Relaxed point defects in ScGeO3 (P-31m)

Each is one defect in a periodic cell, named by the atoms that it adds and removes. Nearby atoms may have rearranged, and its site needn't be the most stable one. Unless it was free, the lattice is the bulk crystal's, which may come from another functional.

One Sc vacancy (Ge16O48Sc15, charge -3), loosely relaxed in r2SCAN:
79
Lattice="-5.2346 -9.0666 0 -10.4692 0 0 0 0 -11.7993" pbc="T T T"
O -8.772 -9.022 -10.687
O -11.357 -7.623 -10.685
O -8.709 -5.971 -10.675
O -11.343 -4.531 -10.65
O -3.43 -3.077 -10.678
O -8.727 -3.03 -10.65
O -6.042 -1.499 -10.683
O -8.8 -0.028 -10.677
O -11.337 -1.516 -10.65
O -6.123 -7.683 -10.51
O -13.841 -5.999 -10.508
O -6.208 -4.462 -10.513
Ge -13.042 -4.528 -10.061
Ge -7.88 -4.503 -10.062
Ge -10.485 -0.046 -10.063
Ge -5.235 -0.004 -10.131
Ge -13.075 -4.52 -7.668
Ge -7.866 -4.535 -7.667
Ge -10.458 -0.015 -7.666
Ge -5.232 -0.001 -7.699
O -12.146 -9.064 -7.025
O -14.86 -7.615 -7.017
O -9.624 -7.614 -7.029
O -12.243 -5.989 -7.016
O -7.015 -5.99 -7.014
O -9.546 -4.541 -7.003
O -4.291 -4.532 -7.012
O -7.012 -3.078 -7.017
O -1.771 -3.06 -7.006
O -9.615 -1.47 -7.005
O -4.398 -1.459 -7.027
O -1.677 -0.004 -7.013
Sc -13.086 -7.556 -5.901
Sc -7.848 -7.556 -5.901
Sc -10.467 -6.053 -5.9
Sc -5.233 -6.046 -5.901
Sc -10.467 -3.024 -5.9
Sc -5.233 -3.027 -5.902
Sc -7.844 -1.509 -5.901
Sc -2.622 -1.508 -5.9
O -8.789 -9.063 -4.776
O -11.31 -7.615 -4.774
O -6.073 -7.617 -4.788
O -13.921 -5.991 -4.787
O -8.692 -5.99 -4.785
O -11.389 -4.541 -4.798
O -6.174 -4.532 -4.79
O -8.693 -3.061 -4.796
O -3.453 -3.079 -4.786
O -6.069 -1.46 -4.773
O -0.852 -1.47 -4.794
O -8.788 -0.003 -4.789
Ge -13.07 -4.536 -4.134
Ge -7.858 -4.521 -4.133
Ge -10.476 -0.016 -4.133
Ge -5.234 -0.002 -4.102
Ge -13.057 -4.503 -1.74
Ge -7.894 -4.528 -1.74
Ge -10.452 -0.044 -1.741
Ge -5.234 -0.003 -1.671
O -14.815 -7.682 -1.291
O -7.097 -6 -1.29
O -4.26 -4.461 -1.29
O -9.593 -4.531 -1.153
O -12.211 -3.029 -1.153
O -9.602 -1.515 -1.153
O -12.166 -9.024 -1.116
O -9.58 -7.622 -1.117
O -12.23 -5.97 -1.124
O -7.038 -3.077 -1.125
O -4.427 -1.497 -1.118
O -1.668 -0.028 -1.125
Sc -13.351 -7.406 0.001
Sc -7.587 -7.406 -0.001
Sc -10.469 -6.113 -0.002
Sc -5.234 -3.334 -0.001
Sc -10.468 -3.025 -0.002
Sc -7.794 -1.481 -0.001
Sc -2.675 -1.481 -0.004

One Ge vacancy (Ge15O48Sc16, charge -2), loosely relaxed in r2SCAN:
79
Lattice="-5.2346 -9.0666 0 -10.4692 0 0 0 0 -11.7993" pbc="T T T"
O -6.062 -7.638 -10.859
O -0.827 -1.43 -10.86
O -8.818 -0.001 -10.858
O -11.306 -7.592 -10.668
O -8.711 -6 -10.669
O -3.442 -5.96 -10.697
O -11.392 -4.545 -10.672
O -6.158 -4.522 -10.671
O -8.677 -3.108 -10.699
O -3.476 -3.069 -10.67
O -6.073 -1.477 -10.668
O -3.588 -0.001 -10.703
Ge -7.846 -4.549 -10.085
Ge -2.611 -4.519 -10.084
Ge -5.25 -0.002 -10.085
Ge -13.082 -4.531 -7.68
Ge -7.848 -4.535 -7.68
Ge -5.233 0 -7.681
O -9.638 -7.601 -7.037
O -4.386 -7.598 -7.01
O -12.232 -5.984 -7.035
O -7.019 -5.976 -7.011
O -9.53 -4.549 -7.032
O -4.295 -4.519 -7.032
O -6.996 -3.081 -7.036
O -1.783 -3.089 -7.013
O -9.621 -1.469 -7.01
O -4.405 -1.465 -7.035
O -6.895 0 -7.011
O -1.693 0 -7.01
Ge -10.466 0 -6.35
Sc -7.869 -7.561 -5.937
Sc -13.08 -7.54 -5.938
Sc -10.467 -6.044 -5.886
Sc -5.22 -6.031 -5.938
Sc -10.454 -3.036 -5.938
Sc -5.232 -3.023 -5.886
Sc -7.846 -1.527 -5.938
Sc -2.635 -1.506 -5.937
O -5.999 -7.739 -4.949
O -11.234 -1.328 -4.948
O -8.935 0 -4.947
O -11.321 -7.604 -4.773
O -13.92 -5.983 -4.792
O -8.689 -6.006 -4.771
O -11.393 -4.525 -4.774
O -6.159 -4.541 -4.775
O -8.685 -3.085 -4.793
O -3.454 -3.062 -4.772
O -6.088 -1.464 -4.773
O -3.564 0 -4.794
Ge -13.084 -4.532 -4.147
Ge -7.85 -4.536 -4.147
Ge -5.239 -0.001 -4.147
Ge -10.468 0 -3.601
Ge -13.092 -4.544 -1.753
Ge -7.857 -4.523 -1.753
Ge -5.224 0 -1.753
O -9.636 -7.588 -1.178
O -12.226 -5.997 -1.176
O -7.023 -5.97 -1.156
O -9.548 -4.551 -1.174
O -4.313 -4.519 -1.174
O -6.99 -3.07 -1.178
O -1.788 -3.097 -1.158
O -4.403 -1.479 -1.177
O -6.893 0 -1.153
O -4.408 -7.634 -1.036
O -9.643 -1.433 -1.037
O -1.654 -0.001 -1.039
Sc -13.11 -7.569 -0.02
Sc -7.831 -7.57 -0.025
Sc -5.235 -6.071 -0.021
Sc -10.471 -6.045 -0.023
Sc -10.468 -2.997 -0.023
Sc -5.235 -3.024 -0.023
Sc -7.876 -1.5 -0.022
Sc -2.596 -1.498 -0.026
Ge 0 -0.001 -0.021

One Ge vacancy (Ge15O48Sc16, charge -4), loosely relaxed in r2SCAN:
79
Lattice="-5.2346 -9.0666 0 -10.4692 0 0 0 0 -11.7993" pbc="T T T"
Sc -13.102 -7.566 -11.796
Sc -10.464 -3.007 -11.798
O -6.066 -7.628 -10.827
O -0.831 -1.441 -10.83
O -8.804 -0.002 -10.824
O -13.909 -5.96 -10.68
O -11.393 -4.55 -10.65
O -6.157 -4.516 -10.651
O -8.673 -3.109 -10.681
O -3.589 -0.001 -10.684
O -11.299 -7.591 -10.649
O -8.713 -5.995 -10.646
O -3.477 -3.075 -10.649
O -6.066 -1.477 -10.648
Ge -7.845 -4.545 -10.037
Ge -2.611 -4.524 -10.033
Ge -5.246 -0.001 -10.036
Ge 0.001 0 -7.957
Ge -7.855 -4.527 -7.639
Ge -2.62 -4.539 -7.641
Ge -5.227 0 -7.64
O -9.641 -7.595 -7.037
O -4.364 -7.558 -7.017
O -12.228 -5.986 -7.036
O -7.015 -5.984 -7.032
O -9.538 -4.551 -7.033
O -4.303 -4.516 -7.034
O -6.992 -3.079 -7.037
O -1.78 -3.082 -7.034
O -9.601 -1.507 -7.015
O -4.407 -1.471 -7.035
O -6.907 0 -7.029
O -1.736 -0.001 -7.012
Sc -13.15 -7.591 -5.9
Sc -7.789 -7.593 -5.901
Sc -5.233 -6.117 -5.9
Sc -10.47 -6.044 -5.9
Sc -5.234 -3.023 -5.9
Sc -10.469 -2.95 -5.901
Sc -7.916 -1.475 -5.9
Sc -2.555 -1.475 -5.901
O -11.298 -7.596 -4.765
O -6.104 -7.56 -4.786
O -8.711 -5.988 -4.763
O -3.454 -5.984 -4.766
O -11.4 -4.55 -4.767
O -6.165 -4.516 -4.767
O -8.688 -3.083 -4.768
O -3.476 -3.08 -4.764
O -6.064 -1.472 -4.764
O -0.871 -1.509 -4.784
O -8.732 0 -4.79
O -3.563 0 -4.771
Ge -7.849 -4.541 -4.162
Ge -2.614 -4.527 -4.161
Ge -5.243 -0.001 -4.159
Ge -0.001 -0.001 -3.847
Ge -13.088 -4.543 -1.763
Ge -7.855 -4.524 -1.761
Ge -5.224 0 -1.766
O -9.637 -7.592 -1.153
O -6.989 -3.074 -1.153
O -4.405 -1.476 -1.153
O -12.225 -5.993 -1.149
O -7.026 -5.961 -1.118
O -9.543 -4.552 -1.15
O -4.306 -4.517 -1.148
O -12.26 -3.106 -1.116
O -6.881 -0.001 -1.115
O -14.872 -7.628 -0.977
O -9.639 -1.439 -0.976
O -1.659 -0.001 -0.976
Sc -7.837 -7.565 0
Sc -5.233 -6.064 0.001
Sc -10.467 -6.044 -0.001
Sc -5.233 -3.023 -0.001
Sc -7.867 -1.503 0.001
Sc -2.604 -1.501 -0.002
Ge -10.466 0 -0.003

One Ge vacancy (Ge15O48Sc16, charge -1, atomic moments summing to 0.9 μB), loosely relaxed in r2SCAN:
79
Lattice="-5.2346 -9.0666 0 -10.4692 0 0 0 0 -11.7993" pbc="T T T"
O -6.052 -7.653 -10.927
O -0.817 -1.414 -10.928
O -8.837 -0.001 -10.926
O -11.314 -7.599 -10.688
O -8.702 -6.002 -10.686
O -3.445 -5.967 -10.719
O -11.394 -4.535 -10.691
O -6.16 -4.531 -10.69
O -8.679 -3.102 -10.722
O -3.466 -3.066 -10.688
O -6.081 -1.47 -10.687
O -3.583 -0.001 -10.726
Ge -7.849 -4.543 -10.098
Ge -2.614 -4.524 -10.098
Ge -5.245 -0.001 -10.098
Ge -13.079 -4.525 -7.675
Ge -7.845 -4.541 -7.675
Ge -5.241 0 -7.675
O -9.633 -7.608 -7.02
O -12.24 -5.986 -7.02
O -7.015 -5.981 -6.989
O -9.528 -4.541 -7.016
O -4.293 -4.528 -7.017
O -12.249 -3.085 -6.991
O -7.005 -3.081 -7.02
O -4.399 -1.458 -7.018
O -6.902 -0.001 -6.987
O -14.859 -7.606 -6.937
O -9.625 -1.461 -6.935
O -1.684 0 -6.933
Ge -10.467 0 -6.309
Sc -7.888 -7.552 -5.904
Sc -13.062 -7.526 -5.906
Sc -10.468 -6.045 -5.879
Sc -5.218 -6.01 -5.906
Sc -10.452 -3.058 -5.905
Sc -5.233 -3.023 -5.879
Sc -7.828 -1.541 -5.905
Sc -2.654 -1.516 -5.905
O -5.991 -7.753 -4.82
O -11.316 -7.603 -4.762
O -13.923 -5.987 -4.774
O -8.693 -6.002 -4.76
O -11.395 -4.53 -4.764
O -6.16 -4.537 -4.764
O -8.687 -3.082 -4.775
O -3.458 -3.067 -4.762
O -6.082 -1.465 -4.761
O -11.226 -1.315 -4.819
O -8.952 0 -4.823
O -3.559 0 -4.776
Ge -7.85 -4.536 -4.136
Ge -2.616 -4.533 -4.137
Ge -5.235 -0.001 -4.136
Ge -10.467 -0.002 -3.624
Ge -7.857 -4.522 -1.759
Ge -2.624 -4.546 -1.759
Ge -5.222 0 -1.76
O -9.636 -7.587 -1.189
O -12.225 -5.998 -1.186
O -7.021 -5.973 -1.175
O -9.548 -4.551 -1.184
O -4.314 -4.518 -1.184
O -6.989 -3.069 -1.188
O -1.786 -3.093 -1.178
O -4.402 -1.48 -1.188
O -6.896 0 -1.173
O -4.418 -7.652 -1.145
O -9.653 -1.414 -1.147
O -1.635 0 -1.144
Sc -13.102 -7.568 -0.051
Sc -7.836 -7.564 -0.054
Sc -5.238 -6.063 -0.051
Sc -10.472 -3.005 -0.053
Sc -7.867 -1.5 -0.052
Sc -2.601 -1.503 -0.056
Ge 0 0 -0.106
Sc -10.47 -6.045 -0.031
Sc -5.235 -3.023 -0.03

One Ge vacancy (Ge15O48Sc16, charge -3, atomic moments summing to 0.7 μB), relaxed in r2SCAN:
79
Lattice="-5.2346 -9.0666 0 -10.4692 0 0 0 0 -11.7993" pbc="T T T"
Sc -10.469 -6.044 -11.793
Sc -5.234 -3.023 -11.793
O -6.061 -7.635 -10.836
O -0.826 -1.433 -10.836
O -8.816 0 -10.835
O -3.443 -5.964 -10.677
O -8.678 -3.104 -10.679
O -3.583 -0.001 -10.682
O -11.304 -7.594 -10.645
O -8.709 -5.997 -10.644
O -11.394 -4.545 -10.648
O -6.159 -4.521 -10.648
O -3.474 -3.071 -10.645
O -6.07 -1.475 -10.644
Ge -7.848 -4.543 -10.05
Ge -2.613 -4.524 -10.049
Ge -5.244 -0.001 -10.049
Ge -10.467 0.001 -7.967
Ge -13.086 -4.535 -7.641
Ge -7.851 -4.532 -7.641
Ge -5.231 0 -7.642
O -9.637 -7.599 -7.022
O -4.378 -7.584 -6.969
O -12.232 -5.988 -7.021
O -7.012 -5.989 -7.018
O -9.535 -4.548 -7.018
O -4.3 -4.521 -7.018
O -6.996 -3.079 -7.022
O -1.776 -3.078 -7.019
O -9.615 -1.482 -6.967
O -4.404 -1.467 -7.021
O -6.912 -0.001 -7.017
O -1.706 -0.001 -6.964
Sc -13.129 -7.567 -5.914
Sc -7.821 -7.589 -5.914
Sc -5.221 -6.087 -5.913
Sc -10.469 -6.045 -5.876
Sc -10.455 -2.981 -5.914
Sc -5.234 -3.023 -5.876
Sc -7.895 -1.501 -5.915
Sc -2.587 -1.479 -5.915
O -11.31 -7.603 -4.764
O -13.922 -5.985 -4.773
O -8.698 -5.996 -4.762
O -11.399 -4.536 -4.767
O -6.164 -4.531 -4.766
O -8.687 -3.084 -4.775
O -3.462 -3.073 -4.764
O -6.076 -1.466 -4.763
O -3.563 -0.001 -4.777
O -6.084 -7.594 -4.728
O -11.32 -1.476 -4.727
O -8.77 0 -4.731
Ge -7.848 -4.54 -4.148
Ge -2.614 -4.528 -4.148
Ge -5.242 -0.001 -4.148
Ge -0.001 -0.002 -4.059
Ge -13.091 -4.544 -1.754
Ge -7.856 -4.523 -1.753
Ge -5.223 0 -1.753
O -9.639 -7.59 -1.153
O -12.224 -5.991 -1.151
O -6.988 -3.075 -1.152
O -4.406 -1.476 -1.151
O -7.027 -5.962 -1.126
O -9.543 -4.553 -1.15
O -4.308 -4.515 -1.149
O -1.792 -3.104 -1.128
O -6.884 0 -1.123
O -14.875 -7.634 -1.01
O -9.641 -1.433 -1.011
O -1.653 0 -1.012
Sc -13.104 -7.566 -0.008
Sc -7.833 -7.567 -0.011
Sc -5.234 -6.066 -0.01
Sc -10.469 -3.001 -0.011
Sc -7.87 -1.501 -0.009
Sc -2.599 -1.5 -0.012
Ge 0 0 -0.018

One Ge vacancy (Ge15O48Sc16, charge +1, atomic moments summing to 2.4 μB), loosely relaxed in r2SCAN:
79
Lattice="-5.2346 -9.0666 0 -10.4692 0 0 0 0 -11.7993" pbc="T T T"
Sc -13.06 -7.536 -11.788
Sc -7.881 -7.543 -11.773
Sc -5.228 -6.013 -11.781
Sc -10.463 -3.055 -11.786
Sc -7.826 -1.53 -11.783
Sc -2.648 -1.524 -11.777
O -11.311 -7.601 -10.679
O -13.911 -5.969 -10.695
O -8.699 -5.993 -10.673
O -11.397 -4.533 -10.678
O -6.162 -4.53 -10.678
O -8.677 -3.098 -10.697
O -3.463 -3.073 -10.674
O -6.076 -1.465 -10.677
O -3.581 0.001 -10.691
O -11.422 -1.657 -10.551
O -13.775 -9.064 -10.542
O -6.193 -7.397 -10.535
Ge -13.081 -4.527 -10.057
Ge -7.846 -4.539 -10.058
Ge -5.247 0.001 -10.057
Ge -13.084 -4.532 -7.663
Ge -7.851 -4.532 -7.661
Ge -5.24 0 -7.663
Ge -15.7 -9.066 -7.32
O -14.84 -7.573 -7.166
O -9.608 -1.492 -7.163
O -1.718 -0.001 -7.166
O -9.627 -7.61 -7.032
O -12.25 -5.994 -7.026
O -7.011 -5.991 -7.027
O -9.534 -4.53 -7.025
O -4.298 -4.537 -7.026
O -7.015 -3.071 -7.027
O -1.775 -3.075 -7.027
O -4.393 -1.456 -7.029
O -6.918 -0.001 -7.017
Sc -13.056 -7.545 -5.907
Sc -7.876 -7.535 -5.917
Sc -10.47 -6.045 -5.916
Sc -5.242 -6.012 -5.913
Sc -10.476 -3.054 -5.909
Sc -5.235 -3.022 -5.917
Sc -7.822 -1.521 -5.904
Sc -2.641 -1.532 -5.916
O -6.052 -7.652 -4.856
O -0.819 -1.417 -4.851
O -8.841 0 -4.853
O -11.312 -7.609 -4.791
O -8.691 -5.997 -4.793
O -3.468 -6.004 -4.785
O -11.404 -4.531 -4.794
O -6.169 -4.536 -4.795
O -8.7 -3.065 -4.785
O -3.456 -3.071 -4.794
O -6.078 -1.459 -4.789
O -3.539 0.001 -4.794
Ge -7.856 -4.53 -4.161
Ge -2.623 -4.539 -4.163
Ge -5.226 0 -4.16
Ge -0.005 0 -4.106
Ge -10.485 -9.065 -1.76
Ge -7.838 -4.553 -1.758
Ge -2.606 -4.514 -1.758
Ge 0 0 -1.653
O -9.638 -7.603 -1.15
O -12.232 -5.98 -1.154
O -6.999 -6.012 -1.155
O -9.529 -4.546 -1.153
O -6.996 -3.085 -1.154
O -1.765 -3.053 -1.16
O -4.403 -1.46 -1.152
O -6.935 0 -1.159
O -4.295 -4.52 -1.15
O -6.866 -9.065 -0.956
O -4.416 -7.649 -0.973
O -9.649 -1.415 -0.97
Sc -10.467 -6.042 -0.043
Sc -5.233 -3.021 -0.043

One O vacancy (Ge16O47Sc16, charge +2), loosely relaxed in r2SCAN:
79
Lattice="-5.2346 -9.0666 0 -10.4692 0 0 0 0 -11.7993" pbc="T T T"
Sc -10.431 -6.002 -11.765
Sc -5.195 -3.066 -11.764
Sc -5.23 -6.054 -11.735
Sc -10.464 -3.011 -11.732
O -11.379 -7.63 -10.737
O -13.881 -6.052 -10.708
O -8.685 -5.966 -10.681
O -11.399 -4.533 -10.671
O -6.165 -4.534 -10.671
O -3.45 -3.101 -10.681
O -8.646 -3.016 -10.707
O -6.144 -1.438 -10.736
O -3.57 0.001 -10.683
O -6.2 -7.59 -10.59
O -0.97 -1.48 -10.585
Ge -5.273 0 -10.075
Ge -13.086 -4.567 -10.042
Ge -7.851 -4.5 -10.04
Ge -0.567 -0.001 -9.764
Ge -5.245 0 -7.656
Ge -13.076 -4.538 -7.636
Ge -7.84 -4.529 -7.638
Ge -10.413 0 -7.454
O -14.813 -7.575 -7.054
O -9.58 -1.491 -7.052
O -1.684 -0.001 -7.07
O -9.617 -7.613 -7.047
O -12.242 -6 -7.019
O -6.992 -5.992 -7.034
O -9.525 -4.528 -7.023
O -4.292 -4.54 -7.023
O -12.226 -3.074 -7.037
O -7.006 -3.067 -7.02
O -4.384 -1.453 -7.045
O -6.92 -0.001 -7.011
Sc -13.051 -7.546 -5.861
Sc -7.856 -7.544 -5.911
Sc -10.46 -6.047 -5.923
Sc -5.225 -6.024 -5.881
Sc -10.46 -3.044 -5.883
Sc -5.225 -3.021 -5.922
Sc -7.817 -1.521 -5.862
Sc -2.622 -1.523 -5.911
O -11.285 -7.604 -4.769
O -6.058 -7.627 -4.8
O -8.689 -6.007 -4.791
O -11.394 -4.537 -4.778
O -6.16 -4.53 -4.778
O -3.454 -3.061 -4.792
O -6.052 -1.465 -4.767
O -11.294 -1.444 -4.798
O -8.791 -0.001 -4.776
O -3.517 0 -4.785
O -13.924 -5.994 -4.746
O -8.689 -3.075 -4.749
Ge -7.849 -4.55 -4.175
Ge -2.613 -4.517 -4.175
Ge -5.199 -0.001 -4.182
Ge -10.465 -0.002 -4.14
Ge -7.845 -4.603 -1.785
Ge -2.609 -4.463 -1.785
Ge -5.224 0.001 -1.794
Ge -5.263 -9.065 -1.714
O -12.173 -5.926 -1.217
O -6.939 -3.14 -1.216
O -6.948 -0.001 -1.235
O -9.666 -7.594 -1.129
O -6.981 -6.03 -1.128
O -4.27 -4.573 -1.092
O -9.506 -4.493 -1.091
O -12.214 -3.035 -1.128
O -4.433 -1.472 -1.127
O -1.704 0 -1.097
O -14.864 -7.691 -0.953
O -9.631 -1.369 -0.944
Sc -12.973 -7.422 -0.247
Sc -7.74 -1.643 -0.243
Sc -7.91 -7.545 -0.055
Sc -2.676 -1.522 -0.055

One O vacancy (Ge16O47Sc16, charge +1, atomic moments summing to 0.6 μB), loosely relaxed in r2SCAN:
79
Lattice="-5.2346 -9.0666 0 -10.4692 0 0 0 0 -11.7993" pbc="T T T"
Sc -7.861 -7.562 -11.751
Sc -10.42 -6.018 -11.774
Sc -5.185 -3.049 -11.773
Sc -2.627 -1.505 -11.752
Sc -5.237 -6.058 -11.736
Sc -10.471 -3.008 -11.734
O -11.383 -7.622 -10.724
O -13.881 -6.048 -10.707
O -8.685 -5.963 -10.655
O -11.393 -4.544 -10.666
O -6.158 -4.523 -10.667
O -3.449 -3.105 -10.655
O -8.646 -3.019 -10.706
O -6.148 -1.446 -10.723
O -3.6 0.001 -10.663
O -6.118 -7.596 -10.603
O -0.886 -1.471 -10.6
Ge -10.45 -0.001 -10.067
Ge -5.296 0 -10.066
Ge -13.077 -4.576 -10.037
Ge -7.843 -4.492 -10.037
Ge -7.859 -4.523 -7.639
Ge -2.625 -4.544 -7.639
Ge -10.456 0 -7.631
Ge -5.265 0 -7.649
O -9.645 -7.608 -7.045
O -4.39 -7.602 -7.021
O -12.26 -6.004 -7.014
O -7.014 -5.986 -7.037
O -9.545 -4.533 -7.027
O -4.311 -4.535 -7.027
O -7.025 -3.063 -7.016
O -1.778 -3.08 -7.039
O -9.625 -1.464 -7.02
O -4.412 -1.458 -7.044
O -6.943 -0.001 -7.01
O -1.681 -0.001 -7.043
Sc -13.093 -7.555 -5.872
Sc -7.862 -7.557 -5.93
Sc -10.48 -6.049 -5.907
Sc -5.243 -6.04 -5.899
Sc -10.477 -3.027 -5.9
Sc -5.246 -3.018 -5.907
Sc -7.859 -1.513 -5.873
Sc -2.628 -1.51 -5.931
O -11.313 -7.608 -4.762
O -6.092 -7.607 -4.775
O -8.704 -6.008 -4.791
O -3.473 -5.986 -4.754
O -11.412 -4.534 -4.781
O -6.177 -4.533 -4.78
O -8.707 -3.082 -4.755
O -3.469 -3.06 -4.793
O -6.079 -1.461 -4.761
O -0.858 -1.463 -4.774
O -3.546 0 -4.8
O -8.799 0 -4.745
Ge -7.864 -4.553 -4.17
Ge -2.628 -4.515 -4.17
Ge -5.223 -0.001 -4.166
Ge -0.024 -0.002 -4.164
Ge -7.844 -4.605 -1.771
Ge -2.609 -4.461 -1.772
Ge -5.188 0 -1.766
Ge -0.037 0 -1.742
O -12.18 -5.933 -1.202
O -6.945 -3.134 -1.202
O -6.918 0 -1.207
O -9.629 -7.597 -1.104
O -6.993 -6.03 -1.101
O -4.272 -4.561 -1.094
O -9.507 -4.505 -1.094
O -1.757 -3.036 -1.102
O -4.395 -1.469 -1.102
O -1.696 -0.001 -1.074
O -14.857 -7.673 -1.018
O -9.623 -1.391 -1.013
Sc -12.994 -7.439 -0.226
Sc -7.759 -1.627 -0.225

One interstitial Sc atom (Ge16O48Sc17, charge +3), loosely relaxed in r2SCAN:
81
Lattice="-5.2346 -9.0666 0 -10.4692 0 0 0 0 -11.7993" pbc="T T T"
Sc -5.252 -6.059 -11.736
Sc -10.445 -6.036 -11.738
Sc -7.831 -1.546 -11.732
O -6.086 -7.628 -10.675
O -8.686 -6.018 -10.662
O -11.387 -4.528 -10.678
O -6.151 -4.545 -10.664
O -8.692 -3.082 -10.661
O -3.453 -3.069 -10.726
O -11.317 -1.487 -10.724
O -6.053 -1.493 -10.671
O -3.523 -0.02 -10.727
O -13.965 -8.909 -10.394
O -11.474 -7.673 -10.392
O -13.79 -6.133 -10.39
Ge -7.845 -4.548 -10.05
Ge -2.583 -4.455 -10.044
Ge -5.156 -0.084 -10.043
Ge -0.083 -0.041 -10.042
Sc -13.078 -7.568 -8.859
Ge -7.841 -4.551 -7.663
Ge -2.628 -4.458 -7.667
Ge -0.058 -0.085 -7.671
Ge -5.128 -0.042 -7.668
O -12.184 -8.914 -7.318
O -14.681 -7.674 -7.324
O -12.361 -6.135 -7.325
O -6.999 -6.021 -7.051
O -6.989 -3.086 -7.053
O -9.594 -7.628 -7.038
O -9.533 -4.549 -7.047
O -4.295 -4.531 -7.037
O -12.229 -3.071 -6.987
O -9.632 -1.494 -7.042
O -4.366 -1.49 -6.988
O -1.691 -0.023 -6.985
Sc -10.43 -6.062 -5.974
Sc -5.237 -6.04 -5.979
Sc -7.852 -1.548 -5.987
Sc -7.829 -7.564 -5.876
Sc -10.452 -3.053 -5.877
Sc -5.237 -3.037 -5.877
Sc -2.605 -1.528 -5.826
Sc -13.076 -7.571 -5.719
O -5.97 -7.644 -4.886
O -11.455 -4.623 -4.887
O -6.097 -1.388 -4.885
O -11.291 -7.615 -4.807
O -13.933 -6.006 -4.806
O -8.709 -5.994 -4.804
O -6.157 -4.583 -4.809
O -8.652 -3.076 -4.809
O -8.77 -0.032 -4.812
O -8.761 -9.06 -4.742
O -3.476 -3.09 -4.742
O -11.286 -1.503 -4.741
Ge -13.094 -4.55 -4.159
Ge -7.84 -4.549 -4.166
Ge -10.448 -0.034 -4.161
Ge -5.217 -0.004 -4.158
Ge -13.058 -4.547 -1.755
Ge -10.467 0.001 -1.757
Ge -5.232 -0.031 -1.754
Ge -7.842 -4.545 -1.747
O -6.922 -9.058 -1.171
O -12.205 -3.086 -1.173
O -4.397 -1.5 -1.171
O -4.393 -7.611 -1.109
O -12.219 -6.003 -1.109
O -6.975 -5.988 -1.106
O -9.526 -4.578 -1.105
O -7.029 -3.071 -1.106
O -6.911 -0.03 -1.105
O -9.71 -7.64 -1.032
O -4.227 -4.621 -1.026
O -9.587 -1.383 -1.027
Sc -13.076 -7.57 -0.203
Sc -2.609 -1.525 -0.088
Sc -7.852 -7.561 -0.036
Sc -5.23 -3.051 -0.035
Sc -10.446 -3.033 -0.035

One interstitial Ge atom (Ge17O48Sc16, charge +2), loosely relaxed in r2SCAN:
81
Lattice="-5.2346 -9.0666 0 -10.4692 0 0 0 0 -11.7993" pbc="T T T"
Sc -7.873 -7.549 -11.794
Sc -10.451 -3.01 -11.794
Sc -5.232 -3.048 -11.793
Sc -2.618 -1.514 -11.779
O -8.8 -9.059 -10.664
O -13.975 -8.874 -10.65
O -6.073 -7.599 -10.691
O -8.723 -5.988 -10.679
O -6.161 -4.564 -10.681
O -11.395 -4.542 -10.692
O -8.673 -3.056 -10.68
O -3.46 -3.093 -10.662
O -11.297 -1.454 -10.661
O -6.088 -1.466 -10.688
O -11.5 -7.667 -10.649
O -13.782 -6.133 -10.645
Ge -5.277 -9.056 -10.035
Ge -13.054 -4.506 -10.034
Ge -7.853 -4.536 -10.046
Ge -5.227 -0.045 -10.035
Ge -13.087 -7.556 -9.366
Ge -7.852 -4.535 -7.642
Ge -2.617 -4.529 -7.618
Ge -5.23 -0.004 -7.617
Ge -0.004 -0.004 -7.618
O -6.928 -9.063 -7.051
O -12.234 -3.069 -7.054
O -4.394 -1.473 -7.052
O -12.159 -9.053 -7.02
O -14.843 -7.61 -7.027
O -9.633 -7.599 -7.039
O -12.257 -6.009 -7.025
O -6.999 -5.991 -7.033
O -9.538 -4.548 -7.03
O -4.306 -4.546 -7.036
O -7.019 -3.067 -7.034
O -9.617 -1.461 -7.038
Sc -7.848 -7.548 -5.918
Sc -10.462 -6.044 -5.889
Sc -5.242 -6.041 -5.89
Sc -10.463 -3.033 -5.918
Sc -5.246 -3.026 -5.918
Sc -7.854 -1.521 -5.889
Sc -2.618 -1.513 -5.931
Sc -13.086 -7.557 -5.805
O -6.074 -7.619 -4.791
O -8.692 -6 -4.774
O -11.414 -4.532 -4.794
O -6.167 -4.531 -4.777
O -8.699 -3.077 -4.775
O -3.47 -3.058 -4.805
O -11.323 -1.481 -4.804
O -6.07 -1.457 -4.789
O -8.796 -0.011 -4.751
O -3.53 -0.002 -4.807
O -11.298 -7.613 -4.747
O -3.464 -5.982 -4.747
Ge -7.853 -4.536 -4.166
Ge -2.626 -4.501 -4.179
Ge -5.201 -0.014 -4.179
Ge -0.028 -0.027 -4.18
Ge -7.852 -4.534 -1.76
Ge -2.605 -4.453 -1.793
Ge -5.168 -0.053 -1.793
Ge -0.076 -0.034 -1.793
O -4.462 -7.595 -1.25
O -12.197 -5.941 -1.249
O -6.895 -0.069 -1.246
O -9.691 -7.641 -1.054
O -7.017 -5.995 -1.114
O -9.535 -4.53 -1.112
O -7.005 -3.079 -1.114
O -12.221 -3.036 -1.116
O -4.372 -1.501 -1.113
O -9.623 -1.389 -1.052
O -1.728 -0.002 -1.112
O -4.239 -4.576 -1.049
Sc -13.087 -7.557 -0.52
Sc -5.264 -6.057 -0.021
Sc -10.466 -6.019 -0.018
Sc -7.829 -1.531 -0.017
